Relaxed surfaces of Sc2O3 (Pnma)

Miller indices refer to the conventional cell with roughly a = 5.6 Å, b = 3.0 Å, c = 11.9 Å. A slab's termination, or an adsorbate's site, needn't be the most stable one. Unless it was free, the lattice is the bulk crystal's, which may come from another functional.

A (100) slab (24 O and 16 Sc atoms), relaxed in r2SCAN:
40
Lattice="3.049 0 0 0 12.0669 0 0 0 25.8338" pbc="T T F"
O 0.762 10.306 7.661
O 2.287 6.925 8.03
O 0.762 3.599 8.08
Sc 0.762 8.397 8.435
Sc 2.287 11.333 8.522
O 0.762 0.882 8.651
Sc 0.762 5.486 8.806
Sc 2.287 2.532 8.887
O 2.287 9.366 9.564
O 2.287 4.833 10.018
O 0.762 7.286 10.336
O 2.287 11.511 10.726
O 0.762 2.565 10.791
Sc 0.762 9.694 11.139
Sc 2.287 6.636 11.502
Sc 0.762 0.618 11.602
Sc 2.287 3.626 11.855
O 0.762 5.224 12.17
O 2.287 8.753 12.229
O 2.287 1.213 12.859
O 0.762 10.854 12.975
O 0.762 3.313 13.605
O 2.287 6.843 13.664
Sc 0.762 8.441 13.979
Sc 2.287 11.449 14.232
Sc 0.762 5.431 14.331
Sc 2.287 2.373 14.695
O 2.287 9.502 15.043
O 0.762 0.556 15.108
O 2.287 4.781 15.497
O 0.762 7.234 15.816
O 0.762 2.701 16.27
Sc 0.762 9.535 16.947
Sc 2.287 6.581 17.028
O 2.287 11.185 17.183
Sc 0.762 0.734 17.312
Sc 2.287 3.67 17.398
O 0.762 5.142 17.804
O 2.287 8.468 17.753
O 2.287 1.76 18.172
